Relaxed structures: Ta3Mo on amorphous SiO2

The learned potential PET-MAD made the oxide and the electrode by melting and quenching. DFT then relaxed the atoms toward forces of 0.1 eV/Å.

A periodic stack of oxide and electrode (Mo17O68Si34Ta52), relaxed in r2SCAN:
171
Lattice="10.5 0 0 0 10.5 0 0 0 26.1464" pbc="T T T"
O 4.229 2.021 0.057
O 8.713 3.414 0.208
O 1.994 5.969 0.237
Si 2.51 7.534 0.227
O 4.128 7.802 0.369
O 9.005 9.399 0.472
Si 2.953 2.677 0.791
O 6.775 7.996 0.825
Si 5.333 8.795 0.849
O 6.733 1.77 1.012
O 1.812 8.554 1.291
Si 8.076 2.574 1.452
Si 8.158 8.535 1.547
O 2.187 1.556 1.657
O 3.39 3.882 1.772
O 9.106 1.472 2.073
O 9.185 7.461 2.258
O 5.047 9.281 2.383
O 7.652 3.688 2.555
Si 1.568 9.067 2.827
O 7.601 9.456 2.757
O 0.046 9.729 2.905
Si 9.829 0.673 3.309
Si 2.084 1.364 3.271
Si 3.682 3.834 3.361
O 2.489 10.281 3.438
O 5.22 3.423 3.484
Si 6.158 9.677 3.504
O 1.906 7.694 3.637
O 0.574 1.587 3.785
Si 6.732 3.732 3.887
O 3.24 5.279 3.95
Si 9.299 7.158 3.868
O 6.257 0.728 3.974
O 2.925 2.535 4.002
O 10.011 5.739 4.297
O 7.742 7.233 4.312
O 8.831 0.55 4.578
Si 2.694 6.661 4.616
O 6.547 5.104 4.671
O 5.86 8.917 4.869
Si 7.405 1.173 5.046
O 7.416 2.774 4.98
O 10.033 7.917 5.183
O 3.885 7.423 5.349
Si 7.265 6.253 5.488
O 1.617 6.245 5.776
Si 10.361 6.366 5.881
Si 5.074 8.268 6.154
O 8.556 5.827 6.379
O 6.16 6.931 6.471
O 7.079 0.78 6.579
Mo 2.938 9.316 7.598
Ta 1.649 6.467 7.956
Ta 10.355 8.671 7.974
Mo 8.48 0.189 8.068
Ta 0.563 0.934 8.052
Ta 3.223 1.357 8.103
Ta 6.003 1.648 8.207
Ta 9.187 5.806 8.386
Mo 5.44 9.53 8.437
Ta 4.05 5.03 8.475
Ta 6.273 6.851 8.639
Mo 1.156 3.961 8.883
Ta 9.025 2.408 9.429
Ta 6.94 4.369 9.404
Mo 3.626 7.428 9.556
Ta 8.146 8.463 9.652
Ta 1.794 9.456 9.92
Ta 4.344 3.015 10.038
Ta 0.338 7.099 10.366
Ta 4.071 0.191 10.47
Mo 1.32 2.018 10.456
Ta 9.817 10.362 10.511
Ta 6.88 0.716 10.708
Ta 2.423 5.143 10.9
Ta 5.694 8.47 10.997
Ta 9.982 4.333 11.084
Ta 5.116 5.598 11.357
Ta 7.956 6.339 11.578
Ta 7.218 3.358 11.773
Mo 4.375 2.759 12.413
Ta 3.037 7.924 12.417
Ta 9.467 1.645 12.505
Ta 1.908 0.412 12.578
Ta 0.197 8.571 12.554
Ta 7.888 9.379 12.64
Ta 1.481 3.327 12.909
Ta 0.669 5.975 13.184
Ta 4.904 10.178 13.266
Ta 5.902 7.394 13.434
Mo 6.425 4.785 13.865
Ta 9.254 3.99 14.046
Ta 6.589 1.96 14.131
Ta 3.65 5.526 14.062
Ta 8.664 6.939 14.463
Ta 3.402 2.079 14.573
Ta 9.856 9.729 14.704
Mo 0.717 1.737 14.95
Mo 2.336 9.999 15.05
Ta 6.984 9.487 15.265
Mo 4.159 8.194 15.397
Ta 1.657 4.298 15.604
Ta 1.245 7.556 15.605
Ta 8.719 1.572 15.667
Mo 4.666 0.394 16.099
Mo 4.754 3.743 16.137
Ta 6.075 6.59 16.102
Ta 7.653 4.299 16.322
Mo 10.135 5.662 16.466
Ta 8.818 7.987 17.05
Ta 6.419 1.831 17.129
Ta 3.321 6.293 17.061
Ta 0.341 10.373 17.111
Ta 10.344 3.005 17.227
Ta 2.582 1.717 17.31
Ta 5.841 9.121 17.635
Mo 8.282 10.343 17.782
Ta 2.925 9.231 17.857
Mo 5.518 4.888 18.014
Mo 0.756 8.045 18.273
O 3.111 0.586 19.093
O 7.991 0.314 20.091
Si 4.603 8.727 20.137
O 5.102 4.696 20.259
O 3.197 2.756 20.379
O 5.53 7.338 20.43
O 10.118 9.039 20.402
O 5.668 10.057 20.439
O 5.862 2.229 20.453
Si 2.896 1.156 20.579
Si 6.578 0.829 20.868
Si 4.654 3.24 20.927
O 1.444 0.636 21.085
Si 8.733 9.706 21.067
Si 5.39 5.993 21.273
Si 0.52 9.91 21.527
O 3.756 8.813 21.582
O 3.91 0.841 21.84
O 7.655 8.736 21.777
O 9.644 0.037 22.158
O 6.673 5.518 22.185
O 4.098 6.037 22.261
O 7.225 1.142 22.353
O 4.447 3.5 22.517
O 1.162 8.855 22.547
Si 4.097 9.947 22.69
Si 6.939 8.749 23.267
O 5.613 9.715 23.256
Si 4.028 4.84 23.367
O 8.465 3.143 23.727
Si 7.662 1.728 23.825
Si 6.622 5.79 23.818
O 6.347 7.377 23.835
O 2.994 10.067 23.89
O 2.569 4.873 24.026
Si 1.609 9.215 24.066
O 8.209 9.016 24.214
O 5.274 5.068 24.405
O 6.244 1.783 24.612
O 7.942 5.42 24.668
O 8.67 0.897 24.796
O 0.312 9.88 24.78
Si 8.952 4.157 24.931
O 10.491 4.728 24.884
O 2.03 7.912 24.878
Si 9.214 9.914 25.1
Si 1.575 4.776 25.32
O 1.886 3.309 25.915
Si 5.662 1.294 26.045
O 5.468 10.171 26.117

A periodic stack of oxide and electrode (Mo17O68Si34Ta52), relaxed in r2SCAN:
171
Lattice="10.5 0 0 0 10.5 0 0 0 26.8675" pbc="T T T"
O 1.16 5.951 0.146
O 2.667 3.752 0.444
O 5.088 8.795 0.71
Si 6.504 8.052 0.892
O 9.907 7.795 1.049
O 7.672 9.169 1.028
Si 4.145 10.009 1.156
Si 0.387 6.564 1.439
O 1.565 1.578 1.599
O 9.903 10.443 1.575
Si 9.111 9.043 1.732
O 2.764 9.351 1.714
Si 2.441 2.945 1.835
O 10.028 5.338 2.082
O 6.451 7.048 2.162
O 4.959 0.325 2.3
Si 0.129 1.196 2.283
O 9.816 2.621 2.313
O 1.41 7.201 2.54
O 3.808 2.609 2.607
O 1.573 3.895 2.814
Si 2.651 8.188 2.84
Si 10.461 4.004 2.901
O 3.995 7.34 2.868
O 8.791 8.747 3.288
Si 4.671 1.484 3.389
Si 5.477 7.133 3.482
O 0.371 0.739 3.819
O 6.001 2.18 3.986
O 2.514 8.952 4.267
O 5.38 5.85 4.431
O 5.991 8.382 4.406
O 10.095 4.17 4.457
O 3.865 0.77 4.619
O 7.533 4.286 4.734
O 9.151 6.562 4.66
Si 9.117 8.173 4.743
Si 6.537 3.079 5.235
Si 8.915 5.019 5.153
O 10.429 8.999 5.213
Si 0.181 0.111 5.287
Si 2.994 10.099 5.283
O 8.068 8.552 5.948
O 1.659 0.285 5.982
Si 6.399 8.095 6.035
O 9.562 0.882 6.11
O 5.265 3.686 6.065
O 7.418 2.191 6.25
Ta 5.329 5.726 6.41
O 3.607 9.379 6.612
O 9.158 5.04 6.764
Si 8.341 1.176 7.193
Ta 2.921 7.42 7.545
Ta 0.022 6.302 7.796
Mo 3.757 3.849 7.989
Ta 5.213 9.167 8.036
Ta 7.683 5.741 8.116
Ta 8.714 8.529 8.156
Mo 2.384 10.498 8.249
Mo 6.137 3.288 8.611
Ta 1.806 2.477 9.128
Ta 4.776 5.947 9.098
Ta 7.352 0.325 9.275
Ta 0.723 8.578 9.374
Ta 4.631 1.26 9.451
Ta 1.956 5.641 9.653
Ta 10.26 0.727 9.929
Ta 6.739 7.668 9.877
Ta 3.507 8.391 10.032
Ta 9.524 3.374 10.285
Ta 9.486 6.259 10.402
Mo 6.802 4.89 10.693
Ta 4.101 3.654 10.854
Mo 2.545 0.15 11.028
Mo 8.94 8.753 11.196
Ta 5.62 9.709 11.304
Mo 6.824 2.372 11.355
Ta 1.387 7.58 11.842
Ta 1.671 2.365 11.853
Ta 4.121 6.288 11.892
Mo 8.006 0.33 12.002
Mo 1.168 4.888 12.037
Ta 7.119 7.079 12.55
Ta 0.394 10.061 12.648
Ta 4.665 1.433 12.715
Ta 8.658 4.505 12.774
Mo 9.734 2.027 12.923
Ta 3.439 9.034 13.244
Mo 6.061 4.27 13.319
Ta 9.79 6.931 13.557
Ta 3.508 3.925 13.801
Mo 6 9.256 13.864
Ta 2.288 0.971 14.223
Ta 2.084 6.568 14.312
Ta 8.621 9.331 14.421
Ta 7.25 1.442 14.464
Ta 0.82 3.841 14.551
Ta 4.863 6.585 14.662
Ta 7.511 6.307 15.265
Ta 0.722 8.905 15.302
Ta 10.288 1.24 15.511
Ta 8.616 3.622 15.523
Ta 4.737 0.767 15.59
Ta 5.626 3.909 16.008
Mo 3.588 8.581 16.043
Ta 10.437 5.848 16.225
Ta 6.626 9.154 16.328
Mo 2.605 2.731 16.5
Ta 2.982 5.299 16.56
Mo 6.953 1.784 17.038
Ta 2.171 0.243 17.056
Ta 9.254 10.17 17.171
Ta 8.858 7.686 17.285
Ta 0.176 3.328 17.424
Ta 5.503 6.748 17.364
Ta 1.626 7.729 17.48
Ta 7.731 4.973 17.678
Mo 4.264 1.962 18.159
Ta 4.946 10.09 18.291
Mo 5.018 4.408 18.44
O 10.46 3.181 19.552
O 8.116 4.452 20.238
O 5.386 9.658 20.161
O 5.543 5.546 20.449
Si 3.615 2.172 20.645
Si 9.69 4.219 20.631
O 0.076 0.624 20.744
O 10.305 8.342 20.665
Si 0.485 2.181 20.894
Si 7.122 5.54 21.011
O 10.337 5.658 20.984
O 2.02 2.472 21.104
O 8.029 6.871 21.147
Si 9.644 7.058 21.437
O 4.454 3.34 21.515
O 3.897 0.872 21.606
Si 10.499 9.719 21.566
Si 4.885 10.102 21.614
O 9.996 3.136 21.815
Si 5.011 4.763 21.892
O 3.964 8.906 22.247
O 6.579 4.889 22.431
O 9.109 9.728 22.436
O 1.337 9.528 22.452
O 6.114 10.462 22.646
O 3.932 5.546 22.759
O 9.818 7.356 23.041
Si 2.666 8.975 23.208
Si 8.929 8.607 23.636
O 2.437 7.461 23.75
O 10.352 1.492 23.857
O 7.491 7.915 23.879
Si 3.573 6.365 24.111
Si 6.183 0.358 24.217
O 4.957 7.09 24.535
O 2.998 9.886 24.493
O 7.665 0.987 24.579
O 4.891 1.289 24.606
Si 9.254 0.69 24.847
O 9.403 9.539 24.9
Si 6.267 7.928 24.955
O 2.222 1.74 25.138
O 5.956 9.512 25.102
Si 3.482 0.731 25.239
Si 0.663 2.169 25.163
O 2.975 5.35 25.223
O 0.771 3.773 25.467
O 10.019 1.425 26.139
Si 1.886 4.711 26.243
O 6.768 7.287 26.355
O 3.766 0.473 26.803

A periodic stack of oxide and electrode (Mo17O68Si34Ta52), relaxed in r2SCAN:
171
Lattice="10.5 0 0 0 10.5 0 0 0 27.2153" pbc="T T T"
O 3.491 6.616 0.073
Si 2.847 5.156 0.206
Si 0.215 6.609 0.33
O 0.616 1.939 0.352
O 1.246 5.356 0.444
Si 1.625 9.409 0.36
O 1.022 7.957 0.622
O 6.297 8.214 1.248
O 3.566 4.259 1.368
O 9.524 6.546 1.41
Si 3.727 2.63 1.454
O 1.401 10.304 1.682
Si 1.035 1.379 1.826
O 5.034 2.022 2.177
O 6.915 0.043 2.326
O 2.406 2.121 2.252
Si 6.77 8.924 2.637
O 10.317 1.563 2.876
Si 9.249 6.967 2.942
O 8.198 8.214 3.03
Si 6.198 1.32 3.058
O 7.128 2.559 3.571
O 8.675 5.638 3.668
O 0.182 7.227 3.687
O 5.657 8.748 3.832
Si 10.274 2 4.447
O 10.377 3.629 4.444
O 5.742 0.701 4.475
O 3.418 10.148 4.721
Si 9.328 4.793 4.884
Si 5.039 9.812 4.949
O 1.118 1.265 5.026
O 3.599 2.282 4.99
Si 7.462 2.696 5.168
Si 0.672 6.924 5.218
O 8.839 1.697 5.252
O 4.497 4.923 5.275
O 2.117 6.138 5.263
Si 2.691 0.965 5.362
O 8.068 4.126 5.619
Si 4.494 3.35 5.818
O 10.125 5.811 5.868
O 6.02 2.783 6.015
O 0.526 8.281 6.021
Si 3.247 5.476 6.22
O 5.37 9.513 6.486
O 3.273 3.864 6.929
O 2.765 0.784 6.976
O 3.34 6.306 7.589
Ta 0.234 8.813 7.891
Mo 1.849 2.383 8.265
Si 2.562 10.104 8.256
Ta 9.899 2.078 8.487
Ta 5.719 9.918 8.459
Ta 0.302 5.038 8.697
Ta 7.913 6.431 8.815
Ta 2.191 7.494 9.006
Ta 2.977 4.633 9.139
Ta 6.957 1.944 9.203
Ta 8.375 9.883 9.333
Ta 4.176 1.783 9.976
Mo 8.914 4.192 10.136
Ta 5.952 5.002 10.141
Mo 9.825 7.418 10.085
Ta 0.848 10.489 10.097
Mo 3.888 9.499 10.264
Ta 6.524 7.96 10.659
Ta 1.175 2.806 10.786
Ta 3.771 6.763 11
Ta 8.986 1.511 11.052
Ta 1.102 5.529 11.356
Ta 6.329 0.161 11.498
Ta 6.8 3.086 11.782
Mo 1.636 8.343 11.761
Ta 3.706 3.977 11.881
Mo 8.244 5.976 11.894
Ta 9.07 9.305 12.024
Ta 3.014 0.733 12.239
Mo 5.475 5.855 12.684
Ta 0.306 0.868 12.858
Ta 4.361 8.686 13.044
Ta 9.644 3.696 13.091
Mo 5.088 1.987 13.444
Ta 10.22 6.957 13.523
Ta 7.2 7.87 13.512
Mo 1.969 2.978 13.664
Ta 8.015 1.404 13.875
Ta 2.628 6.38 13.867
Ta 1.621 9.243 14.188
Ta 7.011 4.446 14.254
Ta 6.003 10.087 14.854
Ta 9.279 9.249 14.963
Ta 4.032 4.028 15.058
Mo 5.197 6.741 15.123
Mo 3.505 0.732 15.19
Ta 0.115 1.622 15.351
Ta 0.765 4.511 15.525
Ta 8.477 6.401 15.742
Mo 0.793 7.3 15.95
Mo 5.952 2.308 16.105
Ta 8.578 3.438 16.218
Ta 3.516 8.469 16.224
Ta 8.186 0.553 16.808
Ta 2.458 2.462 16.858
Ta 1.162 10.065 16.871
Ta 2.931 5.683 17.01
Ta 6.633 8.461 16.968
Ta 6.163 5.163 17.051
Ta 4.763 0.326 17.385
Mo 9.474 8.389 17.725
Ta 10.059 5.441 17.795
Mo 10.242 2.205 17.963
Mo 4.708 7.166 18.136
Ta 7.08 2.541 18.489
Ta 4.332 3.608 18.487
Ta 1.464 7.685 18.466
Ta 7.796 6.834 18.67
Ta 1.554 4.044 18.928
Mo 7.878 10.031 19.063
Si 10.387 10.338 19.123
O 5.294 2.713 20.093
O 0.301 2.772 20.062
O 7.361 1.312 20.253
O 0.692 10.141 20.636
O 0.909 7.485 20.892
Si 6.006 1.643 21.095
O 1.328 4.721 21.221
O 5.178 0.245 21.335
Si 0.381 3.331 21.533
Si 0.495 8.943 21.663
Si 1.242 6.214 21.899
O 9.46 8.875 22.168
O 9.555 3.856 22.338
O 6.304 2.232 22.602
O 1.158 2.348 22.562
O 2.627 6.593 22.637
O 6.828 9.146 22.644
Si 5.339 9.808 22.66
O 4.207 8.673 22.753
O 1.55 8.974 22.913
O 0.022 6.172 22.971
Si 2.834 8.056 23.338
Si 8.309 8.969 23.288
Si 9.888 4.818 23.626
O 5.162 0.303 23.941
Si 5.878 1.763 24.104
Si 1.093 2.567 24.167
O 8.323 7.641 24.183
O 8.625 10.205 24.273
O 0.613 4.101 24.425
O 8.638 5.151 24.588
O 2.498 2.176 24.814
O 4.949 2.88 24.799
O 0.007 1.65 24.907
O 2.865 7.849 24.937
O 7.065 1.537 25.176
Si 8.6 6.597 25.361
Si 7.921 0.25 25.629
Si 3.625 2.89 25.708
O 3.147 4.397 26.02
O 5.223 7.999 26
O 10.053 6.708 26.07
Si 3.672 7.908 26.341
O 0.862 10.126 26.341
Si 0.02 1.006 26.379
O 7.167 9.539 26.354
O 7.476 6.846 26.494
O 8.982 0.735 26.736
Si 6.566 8.145 26.868
O 3.79 2.107 27.123
O 3.181 9.207 27.181

A periodic stack of oxide and electrode (Mo17O68Si34Ta52), relaxed in r2SCAN:
171
Lattice="10.5 0 0 0 10.5 0 0 0 26.5497" pbc="T T T"
Si 1.333 1.586 0.161
Si 7.274 3.227 0.271
O 5.959 4.155 0.409
O 3.38 7.933 0.403
O 10.378 1.957 0.794
Si 4.485 4.596 0.916
O 7.006 1.809 1.01
O 8.541 3.891 1.02
O 8.647 8.583 1.246
O 2.357 1.382 1.37
O 0.581 4.386 1.501
Si 9.909 3.276 1.613
O 4.458 5.966 1.792
Si 3.359 7.161 1.85
O 3.859 3.455 1.865
O 4.82 1.016 2.168
O 1.882 6.571 2.151
Si 3.508 1.956 2.327
Si 6.331 1.505 2.434
O 9.696 6.416 2.369
Si 0.623 5.65 2.52
Si 9.128 7.912 2.632
O 3.702 8.197 3.028
O 9.718 2.976 3.209
O 7.238 0.43 3.252
O 6.229 2.871 3.368
O 10.398 8.59 3.365
O 7.846 8.157 3.596
O 3.023 1.978 3.871
O 0.724 4.974 4.017
O 1.26 0.09 4.055
Si 10.425 3.642 4.526
Si 4.308 8.519 4.48
O 4.83 10.059 4.521
Si 0.183 9.531 4.635
Si 7.92 0.511 4.723
O 7.74 5.889 4.654
O 5.55 7.509 4.747
Si 7.164 7.391 4.844
Si 1.932 1.314 4.864
O 9.355 10.425 4.893
Si 6.444 2.783 4.971
O 7.885 2.06 5.155
O 0.872 2.515 5.215
O 5.296 1.862 5.643
O 9.35 4.11 5.68
O 3.219 8.525 5.673
Si 5.377 0.268 5.865
O 6.527 4.109 5.867
O 6.969 10.338 5.901
O 0.506 8.841 6.047
Si 7.985 5.059 6.053
O 2.412 0.609 6.245
O 7.654 7.899 6.309
Si 2.96 9.63 6.933
O 4.574 10.266 7.169
Mo 8.217 9.387 7.794
Mo 9.459 3.445 7.895
Ta 7.762 6.7 8.035
Ta 0.286 8.806 8.071
Ta 10.393 1.121 8.178
Ta 6.281 4.299 8.152
Ta 3.274 5.491 8.253
Ta 7.622 1.636 8.892
Ta 0.389 6.226 8.973
Mo 2.92 7.927 8.995
Mo 4.974 0.779 9.35
Ta 1.112 3.593 9.428
Mo 6.506 9.128 9.456
Ta 3.865 3.363 9.701
Ta 8.518 4.684 9.942
Ta 1.692 0.593 10.143
Ta 5.643 6.229 10.117
Mo 8.863 7.362 10.377
Ta 9.256 9.951 10.369
Ta 9.502 2.245 10.802
Ta 6.383 3.249 10.806
Ta 2.754 5.792 10.93
Ta 1.137 8.287 11.008
Ta 4.115 8.959 11.107
Ta 6.831 0.465 11.52
Mo 4.247 1.345 11.66
Ta 0.075 5.485 11.786
Ta 1.752 2.733 12.039
Ta 7.04 8.252 12.133
Mo 4.417 4.188 12.376
Ta 7.459 5.485 12.642
Ta 9.926 0.555 12.849
Ta 4.78 6.864 12.936
Ta 9.731 8.106 13.295
Ta 2.212 9.972 13.263
Ta 1.962 6.965 13.37
Ta 6.59 2.446 13.471
Ta 9.646 3.549 13.52
Ta 5.089 9.879 13.71
Ta 3.785 2.047 14.171
Mo 1.993 4.412 14.154
Mo 7.736 10.128 14.351
Ta 1.143 1.934 14.805
Mo 9.936 6 14.872
Ta 4.884 4.715 14.967
Ta 6.844 7.163 15.037
Mo 8.848 1.813 15.412
Ta 7.66 4.331 15.366
Mo 4.098 7.762 15.374
Mo 10.414 10.231 15.411
Ta 1.388 8.144 15.685
Ta 5.833 1.964 16.119
Ta 3.046 0.126 16.191
Mo 2.449 5.722 16.296
Ta 5.952 9.633 16.321
Ta 0.013 4.005 16.5
Ta 8.965 8.258 16.468
Ta 3.027 2.986 16.866
Mo 5.549 5.511 17.281
Ta 8.133 0.208 17.486
Ta 0.337 1.46 17.522
Ta 8.305 5.677 17.628
Ta 0.45 6.512 17.781
Ta 3.499 8.303 17.78
Ta 8.217 2.838 17.884
Ta 6.509 7.745 17.942
Mo 0.574 9.295 17.904
Ta 4.84 0.774 18.319
O 6.935 4.445 18.871
Ta 2.361 0.183 19.067
Si 3.625 3.01 19.382
O 5.166 2.933 20.179
O 7.864 2.67 20.309
Si 6.558 3.742 20.288
O 2.578 3.153 20.674
O 1.749 0.643 20.882
O 10.446 2.634 21.093
O 9.043 0.411 21.289
Si 8.973 2.035 21.364
Si 1.509 2.15 21.379
O 10.455 8.526 21.356
O 6.523 4.777 21.537
O 8.503 6.461 21.57
Si 9.773 9.8 22.201
Si 9.563 7.464 22.263
Si 7.357 5.769 22.517
O 8.357 2.414 22.807
O 1.645 2.163 22.993
O 8.757 8.733 22.968
O 10.416 6.596 23.331
O 6.557 6.965 23.275
O 0.151 10.469 23.39
O 8.064 4.894 23.667
O 2.19 4.461 23.861
Si 8.6 3.419 24.047
Si 1.28 3.164 24.177
O 10.188 3.462 24.32
O 3.149 6.775 24.524
Si 6.189 7.773 24.642
O 4.829 8.731 24.567
O 0.983 8.41 24.844
Si 0.211 6.986 24.887
Si 0.373 9.899 24.902
Si 2.512 5.42 25.102
O 7.712 2.924 25.296
O 7.257 8.65 25.436
Si 4.08 7.625 25.525
O 1.771 2.719 25.652
O 1.06 5.875 25.68
O 5.48 6.753 25.722
O 9.339 7.18 25.704
O 9.469 9.871 25.69
O 1.361 0.259 25.808
O 3.48 4.801 26.216
Si 8.661 8.572 26.19

A periodic stack of oxide and electrode (Mo17O68Si34Ta52), relaxed in r2SCAN:
171
Lattice="10.5 0 0 0 10.5 0 0 0 27.295" pbc="T T T"
O 5.334 4.211 0.018
O 1.234 1.585 0.257
Si 0.268 2.904 0.43
Si 0.496 5.926 0.35
O 0.704 4.392 0.869
O 4.409 7.864 0.879
O 7.139 9.618 0.85
O 0.736 9.572 1.046
Si 5.279 4.892 1.469
O 6.517 6.014 1.549
O 0.183 7.014 1.526
O 9.685 2.498 1.58
O 3.89 5.584 1.941
Si 0.891 8.36 2.141
Si 3.856 7.21 2.241
Si 7.36 9.841 2.418
O 8.691 4.725 2.531
O 2.401 7.873 2.519
O 6.007 3.966 2.637
O 8.815 0.016 2.693
Si 7.169 5.138 2.784
O 6.119 0.257 2.931
Si 9.475 3.375 2.916
O 7.308 8.456 3.255
O 4.843 7.492 3.506
O 0.216 8.98 3.51
O 0.421 3.682 3.588
O 0.694 1.084 3.786
Si 10.016 10.432 3.79
O 8.588 2.568 4.008
O 7.027 5.986 4.129
Si 6.356 7.468 4.117
Si 5.496 0.572 4.377
O 4.07 1.323 4.358
Si 0.905 2.517 4.609
O 9.241 0.271 5.249
O 6.559 1.494 5.191
O 2.34 2.908 5.199
O 5.189 9.791 5.303
Si 8.891 1.934 5.484
O 6.5 7.783 5.699
Si 3.489 1.919 5.762
O 10.385 2.471 5.865
O 4.774 2.754 6.439
Si 5.917 9.11 6.626
O 7.985 2.628 6.679
Si 6.349 2.014 6.775
O 2.887 0.869 6.851
O 7.305 10.098 6.857
Mo 7.89 7.344 7.439
Ta 9.144 9.442 7.448
Ta 2.045 4.503 8.331
Ta 2.627 7.357 8.258
Ta 3.312 9.995 8.405
Ta 10.235 6.61 8.524
Ta 4.434 2.944 8.612
Ta 6.786 0.512 8.859
Ta 1.814 1.821 8.874
Ta 8.314 2.828 8.976
Ta 5.602 8.167 8.957
Ta 7.578 5.615 9.275
Ta 9.781 0.617 9.528
Ta 4.503 5.532 9.62
Mo 0.825 8.774 9.68
Mo 10.454 4.174 9.902
Ta 8.184 8.673 10.019
Ta 4.52 0.908 10.436
Mo 1.814 6.102 10.449
Ta 6.011 3.392 10.817
Ta 3.757 8.139 10.805
Ta 2.798 3.321 11.054
Ta 1.991 0.226 11.24
Ta 9.62 6.802 11.361
Ta 6.576 6.569 11.515
Ta 7.751 1.037 11.611
Mo 5.986 9.55 11.608
Ta 10.402 2.237 11.772
Ta 8.428 4.215 11.809
Mo 10.135 9.761 12.014
Mo 3.774 5.5 12.253
Ta 1.596 7.92 12.391
Ta 0.722 4.971 12.775
Mo 7.884 8.732 12.924
Ta 4.718 2.03 13.136
Ta 3.812 9.765 13.291
Mo 1.674 1.616 13.722
Ta 5.824 4.668 13.682
Mo 7.474 2.67 13.823
Ta 5.511 7.583 13.76
Ta 8.309 6.101 14.072
Ta 9.264 0.338 14.187
Ta 2.884 3.983 14.431
Mo 10.11 7.816 14.427
Mo 6.086 0.179 14.486
Ta 10.042 3.105 14.643
Ta 2.841 6.852 14.555
Ta 1.474 9.564 14.734
Ta 3.403 0.94 15.633
Ta 0.597 5.449 15.6
Ta 7.381 8.854 15.805
Mo 5.798 6.348 15.987
Ta 4.347 8.662 16.119
Ta 5.247 3.027 16.176
Ta 7.826 4.33 16.233
Ta 8.041 1.363 16.285
Ta 0.543 1.015 16.564
Ta 2.024 3.24 16.914
Mo 9.719 9.404 16.877
Ta 3.265 5.671 16.985
Ta 1.48 7.87 16.986
Ta 9.125 6.79 17.074
Ta 5.536 0.415 17.375
Mo 9.934 3.515 17.555
Ta 6.01 5.125 18.094
Mo 0.823 5.76 18.332
Ta 7.2 2.542 18.523
Ta 7.762 10.055 18.503
Mo 9.551 1.333 18.832
O 6.772 4.254 19.856
Si 10.204 3.85 20.017
O 0.646 5.369 20.416
O 0.579 2.479 20.563
O 9.028 3.9 21.203
Si 7.501 4.448 21.309
O 1.667 0.15 21.597
O 1.653 7.765 21.65
O 7.662 5.992 21.818
Si 1.106 6.197 21.776
Si 0.773 1.522 21.863
O 8.773 8.362 21.86
O 9.766 0.782 21.997
O 6.556 3.614 22.328
O 2.207 5.162 22.378
Si 1.552 9.229 22.429
O 10.246 6.253 22.627
Si 8.756 6.891 22.62
Si 9.24 9.8 22.551
O 1.463 2.57 22.989
O 4.001 3.316 23.174
O 0.121 9.273 23.241
Si 2.471 3.864 23.337
O 7.844 10.135 23.275
Si 5.583 3.07 23.494
O 2.633 9.411 23.618
O 5.927 1.482 23.729
O 8.407 6.874 24.207
Si 7.237 0.715 24.295
O 8.437 1.775 24.598
O 5.961 3.85 24.843
O 2.316 4.612 24.819
O 1.79 7.358 24.831
Si 2.194 8.938 25.107
Si 2.526 6.069 25.537
O 6.995 10.443 25.693
O 4.092 6.466 25.772
Si 8.542 6.615 25.807
O 1.101 9.927 25.802
O 3.478 9.009 26.07
Si 8.811 2.022 26.15
O 7.464 5.467 26.224
O 5.973 8.17 26.159
O 10.035 3.07 26.282
Si 6.605 4.093 26.288
O 9.947 6.06 26.419
O 8.44 8.123 26.437
Si 4.477 7.843 26.567
Si 7.179 9.124 26.622
O 9.45 0.621 26.805
O 7.501 2.798 26.768
Si 0.512 0.149 27.138
O 1.97 6.183 27.051
